Relaxed structures from a DFT study of these cases:
- Sn on Ga's site with added F near the interface of amorphous Al2O3 on amorphous InGaZnO4
- Sn on Ga's site near the interface of amorphous Al2O3 on amorphous InGaZnO4

They can include metastable forms and reference structures, such as a clean host or a free molecule. Learned potentials proposed many of the starting structures, and made any amorphous part.

A periodic cell (Al52FGa19In20O158SnZn20, charge +2), relaxed in r2SCAN:
271
Lattice="11 0 0 0 11 0 0 0 25.6374" pbc="T T T"
O 7.586 9.485 0.23
O 0.295 9.915 0.243
Ga 8.309 3.76 0.301
In 2.592 3.951 0.509
Zn 6.978 0.257 0.714
Zn 3.582 0.535 0.704
O 5.725 7.184 0.687
Ga 5.703 5.295 1.093
O 8.987 5.321 1.121
In 3.595 7.512 1.09
In 9.422 9.095 1.054
O 5.86 3.236 1.184
In 10.969 6.148 1.204
O 1.407 7.721 1.159
O 3.85 5.383 1.351
O 9.106 2.7 1.62
Zn 0.015 2.89 1.644
O 3.349 9.812 1.621
O 3.105 2.202 1.661
O 0.416 0.969 1.75
Zn 1.47 9.646 1.852
O 0.942 4.465 2.2
O 5.824 0.299 2.374
O 8.772 10.643 2.431
O 9.623 7.56 2.55
Ga 5.775 2.133 2.582
O 6.388 5.546 2.893
Zn 8.44 5.832 2.969
Ga 10.349 0.313 3.081
O 4.29 7.685 3.109
Ga 2.833 2.027 3.45
Zn 8.839 2.884 3.513
O 0.371 9.733 3.493
In 4.256 9.871 3.517
O 0.992 6.699 3.726
O 7.137 2.127 3.839
O 4.58 2.708 3.907
Zn 4.939 4.717 3.965
Ga 1.3 4.856 3.999
Ga 10.704 7.997 3.994
In 7.35 10.926 4.107
O 2.917 0.376 4.201
Zn 2.824 7.113 4.227
O 9.356 4.555 4.254
In 6.028 7.322 4.303
O 1.618 2.992 4.387
O 10.078 1.481 4.48
O 6.011 9.386 4.482
O 3.165 5.192 4.593
O 7.927 6.883 5.003
Zn 1.575 10.215 5.015
O 2.894 8.82 5.102
O 8.747 10.047 5.432
Ga 5.702 2.43 5.497
O 6.134 4.256 5.563
Zn 0.112 2.919 5.675
O 10.642 8.13 5.808
O 6.589 0.909 5.936
O 0.812 4.878 5.923
In 8.294 4.978 5.963
O 5.036 6.808 6.126
In 2.764 4.048 6.408
In 9.703 0.548 6.452
O 4.131 2.344 6.603
In 8.639 8.237 6.583
Zn 0.253 6.503 6.747
O 0.755 10.762 6.687
In 3.794 8.245 6.905
Zn 2.718 0.917 7.04
O 9.689 2.633 7.039
O 1.478 2.511 7.204
O 4.091 10.372 7.233
Zn 5.641 5.354 7.32
O 9.372 6.276 7.396
O 1.695 7.642 7.591
In 6.308 10.805 7.624
O 6.991 8.796 7.731
O 7.403 4.409 7.783
Ga 0.727 9.247 7.775
O 8.404 0.397 8.13
O 3.979 4.512 8.072
In 8.03 2.517 8.533
Ga 4.385 2.668 8.56
O 10.051 9.024 8.578
O 6.041 1.843 8.67
In 0.173 3.046 8.782
Zn 8.492 5.488 9.027
O 4.122 8.289 9.012
O 3.29 1.125 9.101
Ga 3.816 10.184 9.122
O 5.874 6.083 9.195
O 1.875 9.771 9.213
O 10.874 1.171 9.65
Zn 2.147 7.678 9.601
In 6.257 8.133 9.567
O 9.366 3.786 9.664
O 5.641 10.349 9.704
Zn 1.584 0.516 10.003
O 1.616 3.842 10.048
In 9.323 10.887 9.966
Ga 9.921 7.874 10.091
Ga 4.555 5.254 10.17
O 8.252 7.048 10.184
O 0.413 6.887 10.338
O 4.462 3.395 10.358
Zn 6.085 1.092 10.581
O 8.012 1.44 10.602
O 3.099 6.37 10.698
Ga 2.849 2.992 11.188
O 9.747 9.335 11.269
In 1.134 5.318 11.577
O 3.056 9.239 11.648
O 2.241 1.301 11.694
In 9.129 2.789 11.738
O 5.856 8.302 11.728
Ga 4.125 7.519 11.845
O 5.345 5.81 11.908
Zn 7.402 6.29 11.921
O 5.128 1.292 12.226
O 10.902 3.63 12.271
Zn 3.766 10.968 12.265
O 8.133 4.588 12.377
O 2.803 4.213 12.553
O 10.113 1.006 12.746
Ga 0.905 1.206 13.027
O 8.195 7.826 13.137
Ga 9.769 8.911 13.07
Ga 2.236 8.961 13.344
Zn 4.393 4.844 13.365
O 0.5 8.214 13.416
O 3.317 7.315 13.462
O 0.531 5.591 13.597
Sn 6.475 8.767 13.621
F 4.667 9.784 13.625
Ga 6 1.934 13.682
O 7.84 2.219 13.7
O 1.705 10.75 13.84
O 5.899 3.797 13.968
Al 7.767 4.093 14.043
Al 0.059 3.973 14.079
O 6.942 10.567 14.19
O 1.053 2.5 14.278
O 9.613 9.904 14.573
Al 0.612 6.926 14.66
In 9.246 0.978 14.767
O 9.428 3.849 14.841
O 7.458 5.608 15.019
O 5.703 7.678 15.208
O 2.874 9.057 15.191
O 4.167 5.668 15.312
Al 3.63 7.453 15.319
O 5.439 1.481 15.428
O 10.205 7.229 15.644
Al 1.915 10.422 15.648
O 1.978 6.674 15.691
Al 6.369 0.017 15.805
O 3.104 3.363 15.829
Al 5.845 5.695 15.835
O 0.69 4.236 16.031
Al 1.415 2.49 16.065
Al 2.479 4.999 16.074
Al 8.628 6.502 16.067
Al 9.84 8.986 16.069
O 2.258 0.974 16.307
O 8.195 8.271 16.35
O 8.006 0.286 16.409
O 10.542 1.881 16.358
Al 4.636 2.759 16.431
O 0.436 9.728 16.422
Al 9.826 3.56 16.652
O 5.776 4.112 16.778
O 5.553 9.782 16.762
Al 6.533 8.248 16.931
O 8.943 5.146 17.199
O 8.104 2.815 17.268
O 6.678 6.419 17.346
O 3.985 7.658 17.288
Al 7.305 4.323 17.636
O 2.752 10.169 17.736
O 2.537 5.205 17.846
Al 4.215 9.316 17.841
Al 7.978 1.195 17.9
O 4.315 1.933 17.94
O 1.553 2.573 18.066
Al 1.004 9.603 18.115
Al 2.658 1.046 18.158
Al 2.756 6.875 18.329
O 10.353 3.515 18.491
O 1.384 7.941 18.538
O 10.215 9.113 18.619
O 6.514 0.556 18.665
Al 1.193 4.302 18.656
O 6.765 8.519 18.711
Al 10.945 1.817 18.761
O 0.904 0.222 18.883
O 9.387 0.876 18.879
O 0.148 5.742 18.931
Al 7.223 6.805 19.149
Al 9.473 5.043 19.224
O 7.487 4.758 19.339
O 8.97 6.838 19.331
Al 10.717 7.449 19.269
Al 5.134 1.53 19.491
O 4.58 9.358 19.637
Al 9.517 10.318 19.711
Al 6.407 9.979 19.809
O 3.358 0.911 19.914
O 3.477 6.751 19.942
O 5.968 6.404 20.348
O 1.916 4.246 20.355
O 0.492 1.932 20.517
O 6.01 2.817 20.468
O 8.016 10.184 20.535
Al 4.864 7.779 20.746
Al 1.016 0.203 20.77
Al 6.172 4.639 20.799
O 5.591 0.364 20.894
O 2.106 9.761 20.873
O 9.786 4.7 20.956
O 0.142 7.471 21.006
Al 3.794 10.495 20.961
Al 2.983 5.487 21.057
O 10.484 10.37 21.133
Al 1.356 3.021 21.52
O 6.221 8.789 21.471
O 4.402 4.591 21.652
Al 6.613 1.667 21.838
Al 0.07 5.766 21.838
Al 1.704 8.194 21.802
O 3.639 8.222 22.028
O 1.838 6.295 22.144
Al 7.611 9.621 22.163
O 8.282 2.344 22.263
O 7.204 4.866 22.311
Al 8.874 4.186 22.403
O 2.732 2.463 22.534
O 1.041 0.462 22.582
O 0.486 4.012 22.66
O 3.902 10.932 22.781
Al 4.175 3.392 22.943
Al 10.633 10.244 22.916
O 7.011 0.111 23.033
O 9.081 9.079 23.017
O 5.638 2.414 23.148
O 9.798 5.95 23.097
Al 2.513 0.859 23.344
O 0.785 8.845 23.294
O 5.04 6.426 23.645
Al 6.602 5.761 23.727
Al 4.169 7.902 23.658
Al 9.295 7.465 23.788
Al 5.378 10.824 23.773
Al 8.717 1.715 23.883
O 10.018 0.536 24.209
O 9.337 3.548 24.21
O 7.598 7.165 24.218
O 5.379 9.117 24.272
Al 0.121 3.949 24.352
O 4.085 3.49 24.709
O 2.845 8.038 24.783
O 2.18 0.539 25.002
Al 5.732 2.645 25.038
Al 1.063 8.385 25.034
O 6.721 4.612 25.112
O 7.53 1.963 25.204
O 1.01 5.163 25.242
Al 6.575 8.218 25.226
O 5.225 0.814 25.255
O 10.284 7.657 25.254
O 0.61 2.584 25.355
Al 0.468 0.749 25.513

A periodic cell (Al52FGa19In20O158SnZn20, charge +2), relaxed in r2SCAN:
271
Lattice="11 0 0 0 11 0 0 0 25.6374" pbc="T T T"
O 7.573 9.458 0.223
O 0.279 9.894 0.23
Ga 8.287 3.727 0.276
In 2.574 3.931 0.484
Zn 6.94 0.222 0.692
Zn 3.548 0.519 0.689
O 5.71 7.156 0.67
In 9.411 9.067 1.04
Ga 5.684 5.271 1.084
O 8.973 5.296 1.068
In 3.58 7.492 1.084
O 1.392 7.699 1.127
O 5.841 3.211 1.179
In 10.951 6.129 1.158
O 3.832 5.366 1.319
O 3.074 2.187 1.646
O 9.083 2.676 1.603
Zn 10.99 2.869 1.619
O 3.352 9.789 1.603
O 0.406 0.954 1.716
Zn 1.474 9.62 1.822
O 0.921 4.447 2.168
O 5.823 0.27 2.368
O 8.774 10.592 2.439
O 9.616 7.519 2.535
Ga 5.783 2.103 2.575
O 6.394 5.523 2.884
Zn 8.438 5.795 2.919
Ga 10.36 0.28 3.043
O 4.298 7.677 3.101
Ga 2.819 2.003 3.435
Zn 8.838 2.856 3.502
O 0.38 9.709 3.459
In 4.269 9.855 3.504
O 1.051 6.73 3.682
O 7.142 2.091 3.836
O 4.578 2.671 3.893
Ga 1.323 4.885 3.929
Zn 4.987 4.671 3.985
Ga 10.717 7.97 3.96
In 7.355 10.888 4.102
O 2.891 0.34 4.159
O 9.359 4.552 4.187
Zn 2.869 7.118 4.277
In 6.038 7.292 4.305
O 10.121 1.461 4.422
O 1.635 3.002 4.401
O 3.199 5.187 4.525
O 6.026 9.348 4.46
Zn 1.571 10.15 4.991
O 7.915 6.858 5.068
O 2.947 8.82 5.156
Ga 5.689 2.363 5.489
O 8.735 10.052 5.486
O 6.145 4.181 5.598
Zn 0.014 3.053 5.659
O 0.818 4.944 5.83
O 10.691 8.184 5.765
O 6.532 0.821 5.907
In 8.334 4.899 5.949
In 2.708 3.964 6.248
O 5.063 6.825 6.154
In 9.707 0.626 6.383
O 4.049 2.26 6.535
In 8.671 8.233 6.596
O 9.377 2.772 6.711
Zn 0.376 6.586 6.698
O 0.832 10.806 6.688
Zn 2.592 0.912 7.036
In 3.872 8.284 6.97
O 1.331 2.579 7.191
Zn 5.679 5.365 7.338
O 9.502 6.303 7.299
O 4.217 10.37 7.321
O 1.756 7.712 7.658
In 6.367 10.81 7.68
O 7.432 4.564 7.845
Ga 0.817 9.325 7.826
O 3.925 4.48 7.857
O 7.08 8.824 7.948
O 8.465 0.481 8.091
Ga 4.356 2.6 8.442
O 6.083 1.888 8.54
In 8.1 2.618 8.463
O 10.117 9.116 8.553
Zn 8.786 5.504 8.902
O 3.212 1.151 8.986
In 0.447 3.219 8.973
O 4.162 8.382 9.1
Ga 3.846 10.272 9.203
O 5.523 6.01 9.254
O 1.896 9.822 9.339
O 10.926 1.294 9.631
O 9.525 3.821 9.58
In 6.24 7.917 9.648
Ga 3.859 5.144 9.667
Zn 2.198 7.794 9.739
O 1.866 4.457 9.765
In 9.375 10.977 9.914
O 5.524 10.582 10.03
Zn 1.623 0.594 10.098
O 8.429 7.021 10.082
Ga 10.042 7.998 10.059
O 4.408 3.421 10.153
Zn 6.111 1.456 10.518
O 8.055 1.543 10.526
O 0.488 7.018 10.48
O 3.191 6.463 10.845
O 9.753 9.432 11.242
Ga 3.528 2.714 11.63
In 1.349 5.312 11.629
O 2.163 1.49 11.668
In 9.236 2.73 11.75
Zn 8.532 6.038 11.729
O 5.997 8.431 11.8
O 3.432 9.306 11.819
Ga 4.239 7.477 12.021
O 5.053 1.766 12.093
Zn 5.142 10.302 12.064
O 10.907 3.803 12.207
O 8.069 4.4 12.329
O 3.029 4.194 12.543
O 5.551 6.187 12.694
O 10.188 1.051 12.757
O 8.675 7.499 13.008
Ga 9.938 8.954 13.024
Ga 1.006 1.249 13.065
O 0.654 8.283 13.369
Ga 2.39 9.149 13.357
Zn 4.421 4.87 13.595
O 3.253 7.37 13.571
Sn 6.757 7.506 13.621
O 7.821 2.15 13.715
O 0.793 5.575 13.654
O 5.757 10.975 13.725
Ga 5.925 1.888 13.759
O 1.607 10.761 13.945
Al 0.067 4.026 14.04
Al 7.729 4.021 14.03
O 5.917 3.752 14.122
O 1.052 2.574 14.286
F 7.136 9.282 14.457
O 9.637 9.892 14.539
Al 0.748 6.994 14.601
In 9.294 0.984 14.761
O 9.417 3.924 14.801
O 7.435 5.75 14.927
O 3.156 9.228 15.164
O 4.087 5.647 15.438
Al 3.643 7.49 15.408
O 5.65 7.511 15.37
O 10.26 7.184 15.51
Al 6.174 10.82 15.471
O 5.413 1.487 15.585
Al 1.976 10.416 15.713
O 1.971 6.783 15.809
O 3.061 3.382 15.883
Al 5.766 5.712 16.012
Al 8.737 6.438 16.047
Al 9.892 8.918 15.999
O 7.813 0.216 16.14
Al 1.392 2.508 16.073
O 0.643 4.252 16.098
Al 2.418 5.035 16.123
O 2.229 0.993 16.342
O 10.518 1.87 16.336
O 0.492 9.62 16.41
Al 4.592 2.76 16.496
O 8.313 8.154 16.454
Al 9.808 3.541 16.636
O 5.557 9.72 16.728
O 5.749 4.113 16.869
Al 6.607 8.248 16.94
O 8.07 2.736 17.179
O 8.888 5.088 17.166
O 3.947 7.652 17.34
O 6.667 6.405 17.433
Al 7.855 1.069 17.699
Al 7.305 4.222 17.682
O 2.737 10.149 17.721
Al 4.225 9.312 17.83
O 2.5 5.193 17.895
O 4.236 1.974 18.018
O 1.484 2.557 18.081
Al 0.985 9.553 18.134
Al 2.605 1.044 18.185
Al 2.736 6.86 18.367
O 10.267 3.474 18.494
O 6.457 0.514 18.646
O 1.367 7.908 18.61
O 10.208 9.065 18.639
O 9.305 0.77 18.7
Al 10.857 1.772 18.714
Al 1.143 4.276 18.658
O 6.794 8.534 18.722
O 0.863 0.195 18.854
O 0.088 5.705 18.919
Al 7.211 6.81 19.158
Al 9.434 4.991 19.274
Al 10.685 7.41 19.295
O 7.505 4.664 19.371
O 8.944 6.789 19.38
Al 5.098 1.495 19.506
O 4.567 9.327 19.632
Al 9.468 10.294 19.672
Al 6.385 9.976 19.805
O 3.299 0.855 19.938
O 3.475 6.715 19.971
O 5.967 6.367 20.345
O 1.869 4.223 20.362
O 0.42 1.9 20.488
O 5.976 2.781 20.475
O 7.987 10.205 20.544
Al 0.986 0.178 20.738
Al 4.859 7.746 20.748
Al 6.161 4.599 20.795
O 5.56 0.333 20.899
O 2.055 9.717 20.85
O 9.783 4.651 20.988
O 0.116 7.413 21.031
Al 3.753 10.427 20.967
Al 2.964 5.442 21.062
O 10.443 10.36 21.1
Al 1.312 2.971 21.5
O 6.216 8.754 21.468
O 4.385 4.553 21.649
Al 6.592 1.632 21.825
Al 1.683 8.162 21.794
Al 0.066 5.715 21.865
O 3.627 8.242 22.014
O 1.837 6.273 22.154
Al 7.595 9.599 22.155
O 8.255 2.31 22.251
O 7.182 4.833 22.312
Al 8.842 4.139 22.409
O 2.708 2.425 22.506
O 1.016 0.44 22.55
O 0.492 3.978 22.663
O 3.875 10.896 22.779
Al 4.152 3.343 22.924
Al 10.608 10.22 22.883
O 7.001 0.087 23.038
O 9.066 9.048 22.997
O 5.613 2.365 23.143
O 9.792 5.908 23.12
Al 2.486 0.829 23.32
O 0.767 8.83 23.276
O 5.022 6.422 23.61
Al 4.155 7.901 23.644
Al 6.575 5.74 23.716
Al 9.276 7.436 23.774
Al 5.356 10.811 23.763
Al 8.678 1.662 23.866
O 9.996 0.503 24.187
O 9.312 3.505 24.193
O 7.58 7.138 24.205
Al 0.093 3.923 24.341
O 5.369 9.104 24.266
O 4.062 3.458 24.69
O 2.833 8.031 24.768
O 2.155 0.515 24.979
Al 5.709 2.621 25.03
Al 1.05 8.373 25.013
O 6.689 4.582 25.097
O 7.504 1.933 25.194
O 0.995 5.138 25.217
O 10.267 7.643 25.237
Al 6.561 8.195 25.213
O 5.2 0.79 25.253
O 0.588 2.561 25.337
Al 0.445 0.726 25.488

A periodic cell (Al52FGa19In20O158SnZn20), relaxed in r2SCAN:
271
Lattice="11 0 0 0 11 0 0 0 25.6374" pbc="T T T"
O 7.573 9.459 0.215
O 0.281 9.899 0.227
Ga 8.294 3.728 0.298
In 2.567 3.929 0.48
Zn 6.944 0.228 0.68
Zn 3.551 0.525 0.688
O 5.716 7.161 0.667
In 9.411 9.065 1.034
Ga 5.685 5.274 1.078
O 8.97 5.308 1.065
In 3.582 7.494 1.072
O 1.392 7.7 1.119
O 5.841 3.207 1.179
In 10.946 6.13 1.16
O 3.832 5.368 1.299
O 3.071 2.191 1.643
O 9.072 2.639 1.597
Zn 10.972 2.873 1.621
O 3.353 9.79 1.59
O 0.41 0.956 1.714
Zn 1.476 9.622 1.817
O 0.923 4.442 2.168
O 5.82 0.264 2.35
O 8.782 10.574 2.441
O 9.624 7.52 2.531
Ga 5.799 2.094 2.575
O 6.393 5.522 2.873
Zn 8.441 5.787 2.921
Ga 10.363 0.278 3.039
O 4.294 7.675 3.087
Ga 2.825 2.006 3.435
Zn 8.85 2.851 3.501
O 0.389 9.707 3.454
In 4.27 9.852 3.492
O 1.057 6.723 3.671
O 7.16 2.061 3.828
O 4.587 2.654 3.889
Ga 1.328 4.878 3.931
Zn 5.003 4.658 3.996
Ga 10.726 7.967 3.955
O 2.888 0.334 4.137
In 7.362 10.883 4.108
O 9.363 4.549 4.194
Zn 2.876 7.11 4.277
In 6.036 7.286 4.294
O 10.13 1.448 4.424
O 1.639 2.999 4.402
O 6.032 9.342 4.435
O 3.207 5.177 4.519
Zn 1.575 10.152 4.993
O 7.913 6.857 5.054
O 2.951 8.82 5.143
Ga 5.695 2.361 5.499
O 8.738 10.049 5.49
O 6.164 4.165 5.567
Zn 0.024 3.05 5.672
O 0.828 4.946 5.83
O 10.691 8.181 5.754
O 6.514 0.803 5.909
In 8.312 4.892 5.945
O 5.054 6.829 6.135
In 2.718 3.978 6.266
In 9.716 0.616 6.397
O 4.054 2.274 6.541
In 8.671 8.226 6.599
O 9.391 2.745 6.713
Zn 0.367 6.585 6.702
O 0.838 10.802 6.686
In 3.873 8.291 6.964
Zn 2.606 0.914 7.053
O 1.346 2.583 7.197
O 9.497 6.303 7.292
O 4.191 10.381 7.312
Zn 5.685 5.404 7.362
O 1.755 7.713 7.648
In 6.361 10.812 7.703
O 7.435 4.544 7.834
Ga 0.821 9.326 7.833
O 3.936 4.496 7.873
O 7.069 8.814 7.933
O 8.461 0.47 8.1
O 6.087 1.897 8.538
Ga 4.365 2.618 8.453
In 8.108 2.619 8.467
O 10.118 9.106 8.544
Zn 8.773 5.497 8.898
O 3.227 1.157 9
In 0.452 3.212 8.99
O 4.159 8.382 9.082
Ga 3.849 10.266 9.207
O 5.559 6.025 9.295
O 1.897 9.819 9.341
O 10.941 1.26 9.569
O 9.53 3.815 9.58
Ga 3.911 5.163 9.695
Zn 2.2 7.784 9.738
In 6.238 7.938 9.668
O 1.871 4.444 9.767
In 9.377 10.981 9.93
O 5.552 10.572 9.981
Zn 1.63 0.589 10.106
O 8.434 7.019 10.074
Ga 10.046 7.987 10.054
O 4.429 3.428 10.164
Zn 6.109 1.448 10.519
O 8.055 1.544 10.527
O 0.491 7.008 10.473
O 3.193 6.47 10.847
O 9.754 9.422 11.235
Ga 3.534 2.713 11.636
In 1.367 5.291 11.633
O 2.153 1.497 11.665
Zn 8.52 6.032 11.718
In 9.213 2.719 11.79
O 6.007 8.459 11.795
O 3.441 9.326 11.811
Ga 4.253 7.474 12.029
O 5.045 1.737 12.088
Zn 5.149 10.319 12.096
O 10.899 3.788 12.209
O 8.055 4.402 12.334
O 3.026 4.182 12.543
O 10.192 1.018 12.734
O 5.546 6.193 12.701
O 8.679 7.49 12.996
Ga 9.935 8.943 13.021
Ga 1.001 1.246 13.066
O 0.657 8.287 13.362
Ga 2.404 9.153 13.357
Zn 4.426 4.844 13.605
O 0.782 5.571 13.647
O 3.243 7.385 13.566
Sn 6.748 7.506 13.602
O 7.845 2.145 13.702
O 5.811 10.979 13.737
Ga 5.925 1.87 13.779
O 1.616 10.764 13.947
Al 0.061 4.022 14.039
Al 7.713 4.016 14.035
O 5.922 3.727 14.141
O 1.022 2.56 14.295
F 7.174 9.233 14.48
O 9.649 9.888 14.536
Al 0.754 6.993 14.588
In 9.297 0.977 14.759
O 9.411 3.929 14.806
O 7.432 5.75 14.931
O 3.152 9.23 15.178
O 4.08 5.647 15.441
Al 3.638 7.488 15.4
O 5.644 7.509 15.372
O 10.259 7.181 15.491
Al 6.169 10.836 15.477
O 5.425 1.492 15.626
Al 1.973 10.415 15.715
O 1.966 6.778 15.805
O 3.057 3.377 15.889
Al 5.761 5.712 16.008
Al 8.74 6.434 16.041
Al 9.894 8.911 15.995
O 7.822 0.204 16.146
Al 1.387 2.508 16.076
O 0.638 4.25 16.1
Al 2.421 5.031 16.124
O 2.214 0.99 16.353
O 10.507 1.866 16.357
O 0.487 9.617 16.418
Al 4.59 2.756 16.511
O 8.329 8.144 16.479
Al 9.801 3.54 16.638
O 5.557 9.72 16.727
O 5.733 4.123 16.889
Al 6.61 8.25 16.925
O 8.057 2.738 17.176
O 8.88 5.088 17.166
O 3.938 7.65 17.343
O 6.661 6.409 17.433
Al 7.846 1.071 17.695
Al 7.297 4.226 17.683
O 2.733 10.152 17.737
Al 4.22 9.31 17.819
O 2.498 5.193 17.896
O 4.213 1.987 18.044
O 1.474 2.564 18.087
Al 0.981 9.55 18.144
Al 2.594 1.048 18.193
Al 2.728 6.859 18.37
O 10.254 3.475 18.497
O 6.448 0.519 18.647
O 1.364 7.909 18.615
O 9.292 0.776 18.706
Al 10.846 1.776 18.703
Al 1.129 4.288 18.654
O 6.787 8.542 18.716
O 10.21 9.069 18.658
O 0.852 0.199 18.855
O 0.077 5.712 18.894
Al 7.211 6.822 19.151
Al 9.435 5.003 19.268
Al 10.681 7.407 19.317
O 7.502 4.653 19.374
O 8.932 6.791 19.384
Al 5.083 1.492 19.514
O 4.563 9.325 19.628
Al 9.465 10.3 19.674
Al 6.378 9.982 19.797
O 3.281 0.843 19.958
O 3.47 6.717 19.976
O 5.967 6.367 20.337
O 1.862 4.235 20.364
O 0.416 1.907 20.486
O 5.972 2.778 20.48
O 7.979 10.207 20.54
Al 0.98 0.187 20.736
Al 4.858 7.745 20.738
Al 6.165 4.601 20.786
O 2.03 9.709 20.85
O 5.555 0.33 20.902
O 9.79 4.659 20.983
O 0.097 7.421 21.044
Al 3.732 10.4 20.972
Al 2.956 5.451 21.076
O 10.427 10.391 21.109
Al 1.305 2.981 21.493
O 6.217 8.747 21.467
O 4.387 4.556 21.645
Al 6.593 1.631 21.823
Al 1.654 8.141 21.781
Al 0.077 5.738 21.853
O 3.631 8.27 22
Al 7.592 9.599 22.148
O 1.853 6.271 22.187
O 8.256 2.316 22.253
O 7.185 4.836 22.31
Al 8.855 4.158 22.405
O 2.704 2.434 22.503
O 1.015 0.446 22.552
O 0.483 3.974 22.664
O 3.867 10.899 22.78
Al 4.152 3.348 22.917
Al 10.608 10.225 22.881
O 6.995 0.085 23.032
O 9.061 9.053 23
O 5.611 2.368 23.14
O 9.797 5.9 23.127
Al 2.484 0.839 23.317
O 0.764 8.837 23.279
O 5.024 6.433 23.605
Al 4.15 7.907 23.628
Al 6.573 5.741 23.712
Al 9.281 7.435 23.764
Al 5.352 10.813 23.756
Al 8.688 1.683 23.869
O 9.997 0.512 24.192
O 9.31 3.508 24.2
O 7.582 7.139 24.198
Al 0.089 3.936 24.339
O 5.366 9.107 24.261
O 4.061 3.459 24.686
O 2.836 8.04 24.763
O 2.156 0.53 24.978
Al 5.711 2.625 25.026
Al 1.05 8.376 25.008
O 6.686 4.582 25.095
O 5.197 0.793 25.244
O 7.498 1.932 25.185
O 0.993 5.146 25.22
O 10.266 7.647 25.232
Al 6.56 8.196 25.203
O 0.588 2.572 25.338
Al 0.446 0.735 25.489
